Relaxed surfaces of BiMo2O10 (P21/m)

Miller indices refer to the conventional cell with roughly a = 6.0 Å, b = 11.8 Å, c = 6.3 Å, beta = 115.6°. A slab's termination, or an adsorbate's site, needn't be the most stable one. Unless it was free, the lattice is the bulk crystal's, which may come from another functional.

A (10-1) slab (6 Bi, 12 Mo and 60 O atoms, net moment 6 μB), relaxed in r2SCAN+rVV10:
78
Lattice="6.3722 0 0 0 11.5049 0 0 0 29.3635" pbc="T T F"
O 4.115 2.876 7.21
O 0.91 1.277 7.45
O 0.91 4.476 7.45
O 4.034 1.779 7.975
O 4.034 3.973 7.975
Mo 0.589 1.103 9.087
Mo 0.589 4.649 9.087
O 0.319 6.546 9.181
O 0.319 10.711 9.181
Bi 1.508 8.629 9.327
O 6.206 2.876 9.4
O 3.443 7.102 9.369
O 3.443 10.156 9.369
O 5.686 8.629 9.875
O 2.072 1.36 9.953
O 2.072 4.393 9.953
Bi 3.942 2.876 10.091
O 5.191 0.763 10.168
O 5.191 4.989 10.168
Mo 4.927 6.834 10.227
Mo 4.927 10.423 10.227
O 1.497 7.53 11.399
O 1.497 9.727 11.399
O 4.652 7.156 11.879
O 4.652 10.102 11.879
O 1.421 8.629 12.164
O 0.503 2.876 12.252
O 3.627 1.402 12.457
O 3.627 4.35 12.457
O 0.411 1.774 13.01
O 0.411 3.979 13.01
Mo 3.332 1.102 14.105
Mo 3.332 4.651 14.105
O 3.078 6.52 14.155
Bi 4.336 8.629 14.205
O 3.078 10.737 14.155
O 6.246 7.111 14.394
O 6.246 10.147 14.394
O 2.566 2.876 14.453
O 2.117 8.629 14.911
O 4.809 1.358 14.97
O 4.809 4.394 14.97
O 1.605 0.767 15.209
Bi 0.347 2.876 15.159
O 1.605 4.985 15.209
Mo 1.351 6.854 15.258
Mo 1.351 10.403 15.258
O 4.272 7.526 16.354
O 4.272 9.731 16.354
O 1.056 7.155 16.907
O 1.056 10.103 16.907
O 4.18 8.629 17.112
O 3.262 2.876 17.2
O 0.031 1.403 17.485
O 0.031 4.349 17.485
O 3.186 1.778 17.964
O 3.186 3.975 17.964
Mo 6.128 1.082 19.136
Mo 6.128 4.671 19.136
O 5.864 6.516 19.195
O 5.864 10.742 19.195
Bi 0.742 8.629 19.273
O 2.612 7.112 19.41
O 2.612 10.145 19.41
O 5.37 2.876 19.489
O 1.24 1.349 19.994
Bi 3.175 2.876 20.036
O 1.24 4.403 19.994
O 4.85 8.629 19.964
O 4.365 0.793 20.183
O 4.365 4.959 20.183
Mo 4.094 6.856 20.277
Mo 4.094 10.401 20.277
O 0.649 7.532 21.388
O 0.649 9.726 21.388
O 3.774 7.029 21.914
O 3.774 10.228 21.914
O 0.569 8.629 22.154

A (20-1) slab (8 Bi, 16 Mo and 80 O atoms, net moment 8 μB), relaxed in r2SCAN+rVV10:
104
Lattice="11.157 0 0 0 11.5049 0 0 0 29.0151" pbc="T T F"
O 6.115 2.876 7.458
O 6.325 1.774 8.19
O 6.325 3.979 8.19
O 10.764 1.256 8.787
O 10.764 4.497 8.787
O 6.407 6.989 9.04
O 6.407 10.268 9.04
O 8.937 2.876 9.954
Mo 9.774 1.077 10.132
O 2.641 2.876 10.13
Mo 9.774 4.676 10.132
O 9.49 6.55 10.095
O 9.49 10.708 10.095
Bi 6.688 2.876 10.228
O 8.24 8.629 10.331
O 7.749 0.796 10.419
O 7.749 4.957 10.419
Mo 7.406 6.838 10.376
Mo 7.406 10.419 10.376
O 2.19 1.777 10.751
O 2.19 3.975 10.751
Bi 10.447 8.629 10.767
O 5.156 1.341 11.554
O 10.701 1.388 11.571
O 5.156 4.412 11.554
O 10.701 4.365 11.571
O 0.987 7.072 11.704
O 0.987 10.185 11.704
O 6.45 7.157 11.775
O 6.45 10.1 11.775
Bi 1.083 2.876 12.587
O 9.511 7.53 12.623
O 9.511 9.727 12.623
O 3.981 6.526 12.917
O 3.981 10.731 12.917
Mo 4.217 1.093 12.97
O 3.42 2.876 12.985
O 8.331 2.876 12.99
Mo 4.217 4.66 12.97
Mo 1.949 6.861 13.129
O 2.796 8.629 13.076
Mo 1.949 10.397 13.129
O 2.206 0.758 13.247
O 2.206 4.994 13.247
O 9.091 8.629 13.267
Bi 5.12 8.629 13.49
O 7.886 1.77 13.608
O 7.886 3.982 13.608
O 5.222 1.353 14.346
O 5.222 4.399 14.346
O 10.924 1.439 14.536
O 10.924 4.314 14.536
O 0.964 7.191 14.479
O 0.964 10.066 14.479
O 6.666 7.106 14.669
O 6.666 10.152 14.669
O 4.002 7.523 15.407
O 4.002 9.735 15.407
Bi 6.767 2.876 15.525
O 2.796 2.876 15.748
O 9.681 6.511 15.769
O 9.681 10.747 15.769
Mo 9.939 1.108 15.887
O 9.092 2.876 15.939
Mo 9.939 4.644 15.887
Mo 7.671 6.845 16.045
O 3.557 8.629 16.025
O 8.468 8.629 16.03
Mo 7.671 10.412 16.045
O 7.907 0.773 16.098
O 7.907 4.979 16.098
O 2.377 1.777 16.392
O 2.377 3.975 16.392
Bi 10.804 8.629 16.428
O 5.438 1.405 17.24
O 5.438 4.347 17.24
O 10.901 1.32 17.311
O 10.901 4.433 17.311
O 1.187 7.14 17.444
O 1.187 10.117 17.444
O 6.732 7.093 17.461
O 6.732 10.164 17.461
Bi 1.441 2.876 18.248
O 9.698 7.53 18.264
O 9.698 9.728 18.264
Mo 4.481 1.086 18.639
Mo 4.481 4.667 18.639
O 4.139 6.548 18.596
O 4.139 10.709 18.596
O 3.648 2.876 18.684
Bi 5.199 8.629 18.787
O 2.398 0.797 18.92
O 2.398 4.955 18.92
Mo 2.113 6.829 18.883
O 9.246 8.629 18.885
Mo 2.113 10.428 18.883
O 2.951 8.629 19.061
O 5.481 1.237 19.975
O 5.481 4.516 19.975
O 1.124 7.008 20.228
O 1.124 10.249 20.228
O 5.563 7.526 20.825
O 5.563 9.731 20.825
O 5.773 8.629 21.557

A (100) slab (4 Bi, 8 Mo and 40 O atoms, net moment 4 μB), relaxed in r2SCAN+rVV10:
52
Lattice="6.1553 0 0 0 11.5049 0 0 0 25.4404" pbc="T T F"
O 0.806 2.876 6.828
O 0.577 1.777 7.559
O 0.577 3.975 7.559
O 0.3 6.915 8.208
O 0.3 10.342 8.208
O 4.167 1.282 9.382
O 4.167 4.47 9.382
Bi 6.096 2.876 9.504
Mo 0.617 6.863 9.851
Mo 0.617 10.395 9.851
O 0.881 0.783 10.133
O 2.131 2.876 10.112
O 0.881 4.969 10.133
O 1.421 8.629 10.067
O 2.635 6.538 10.417
O 2.635 10.719 10.417
Mo 2.856 1.059 10.486
Mo 2.856 4.694 10.486
O 5.28 7.195 10.661
O 5.28 10.063 10.661
Bi 3.35 8.629 11.476
O 3.412 1.411 12.079
O 3.412 4.341 12.079
O 0.653 2.876 12.625
O 1.387 7.521 12.579
O 1.387 9.737 12.579
O 0.663 8.629 12.815
O 6.084 1.768 12.861
O 6.084 3.984 12.861
O 4.059 7.164 13.361
O 4.059 10.094 13.361
Bi 4.121 2.876 13.965
O 2.191 1.442 14.78
O 2.191 4.31 14.78
O 4.836 0.786 15.023
O 4.836 4.967 15.023
Mo 4.615 6.811 14.955
Mo 4.615 10.446 14.955
O 0.435 6.536 15.308
O 5.34 8.629 15.328
O 0.435 10.722 15.308
O 6.05 2.876 15.373
Mo 0.699 1.11 15.59
Mo 0.699 4.642 15.59
Bi 1.375 8.629 15.936
O 3.304 7.035 16.058
O 3.304 10.223 16.058
O 1.015 1.162 17.232
O 1.015 4.59 17.232
O 0.738 7.53 17.882
O 0.738 9.728 17.882
O 0.51 8.629 18.612

A (10-1) slab (10 Bi, 20 Mo and 100 O atoms, net moment 10 μB), relaxed in r2SCAN+rVV10 with the first 52 atoms held:
130
Lattice="6.3722 0 0 0 11.5049 0 0 0 39.3371" pbc="T T F"
O 2.108 8.629 14.874
O 4.814 1.343 14.97
O 4.814 4.41 14.97
O 1.616 0.761 15.233
Bi 0.349 2.876 15.197
O 1.616 4.991 15.233
Mo 1.352 6.857 15.249
Mo 1.352 10.4 15.249
O 4.238 7.521 16.331
O 4.238 9.736 16.331
O 1.06 7.184 16.9
O 1.06 10.073 16.9
O 4.118 8.629 17.087
O 3.329 2.876 17.264
O 0.015 1.432 17.45
O 0.015 4.321 17.45
O 3.209 1.769 18.019
O 3.209 3.984 18.019
Mo 6.095 1.105 19.101
Mo 6.095 4.648 19.101
O 5.831 6.514 19.118
O 5.831 10.743 19.118
Bi 0.726 8.629 19.153
O 2.633 7.095 19.38
O 2.633 10.162 19.38
O 5.34 2.876 19.477
O 4.872 8.629 19.861
O 1.206 1.343 19.957
O 1.206 4.41 19.957
O 4.38 0.761 20.219
Bi 3.113 2.876 20.184
O 4.38 4.991 20.219
Mo 4.116 6.857 20.236
Mo 4.116 10.4 20.236
O 0.63 7.521 21.318
O 0.63 9.736 21.318
O 3.824 7.184 21.887
O 3.824 10.073 21.887
O 0.51 8.629 22.074
O 6.093 2.876 22.25
O 2.779 1.432 22.437
O 2.779 4.321 22.437
O 5.973 1.769 23.006
O 5.973 3.984 23.006
Mo 2.487 1.105 24.088
Mo 2.487 4.648 24.088
O 2.223 6.514 24.104
Bi 3.49 8.629 24.14
O 2.223 10.743 24.104
O 5.397 7.095 24.367
O 5.397 10.162 24.367
O 1.731 2.876 24.463
O 4.123 2.876 7.222
O 0.903 1.291 7.46
O 0.903 4.462 7.46
O 4.037 1.779 7.986
O 4.037 3.973 7.986
Mo 0.584 1.105 9.096
Mo 0.584 4.647 9.096
O 0.308 6.545 9.176
O 0.308 10.713 9.176
Bi 1.501 8.629 9.321
O 6.204 2.876 9.424
O 3.438 7.101 9.366
O 3.438 10.157 9.366
O 5.68 8.629 9.87
O 2.069 1.353 9.961
O 2.069 4.4 9.961
Bi 3.936 2.876 10.105
O 5.185 0.76 10.179
O 5.185 4.992 10.179
Mo 4.921 6.835 10.226
Mo 4.921 10.422 10.226
O 1.486 7.53 11.391
O 1.486 9.727 11.391
O 4.643 7.164 11.877
O 4.643 10.094 11.877
O 1.404 8.629 12.155
O 0.537 2.876 12.276
O 3.626 1.419 12.466
O 3.626 4.334 12.466
O 0.434 1.773 13.032
O 0.434 3.98 13.032
Mo 3.332 1.106 14.113
Mo 3.332 4.647 14.113
O 3.066 6.52 14.135
O 3.066 10.738 14.135
Bi 4.328 8.629 14.18
O 6.245 7.101 14.388
O 6.245 10.156 14.388
O 2.575 2.876 14.485
O 3.966 1.348 24.949
O 3.966 4.404 24.949
O 1.264 8.629 24.852
O 0.773 0.767 25.202
Bi 5.883 2.876 25.157
O 0.773 4.985 25.202
Mo 0.506 6.858 25.224
Mo 0.506 10.399 25.224
O 3.405 7.525 26.305
O 3.405 9.732 26.305
O 0.213 7.171 26.871
O 0.213 10.086 26.871
O 3.302 8.629 27.061
O 2.435 2.876 27.182
O 5.568 1.411 27.46
O 5.568 4.341 27.46
O 2.353 1.778 27.946
O 2.353 3.975 27.946
Mo 5.29 1.083 29.111
Mo 5.29 4.67 29.111
O 5.026 6.513 29.158
Bi 6.275 8.629 29.232
O 5.026 10.745 29.158
O 1.77 7.105 29.376
O 1.77 10.152 29.376
O 4.531 2.876 29.467
O 4.007 8.629 29.913
O 0.401 1.348 29.971
Bi 2.338 2.876 30.016
O 0.401 4.404 29.971
O 3.531 0.792 30.161
O 3.531 4.96 30.161
Mo 3.255 6.858 30.241
Mo 3.255 10.4 30.241
O 6.174 7.532 31.351
O 6.174 9.726 31.351
O 2.936 7.043 31.877
O 2.936 10.214 31.877
O 6.088 8.629 32.115
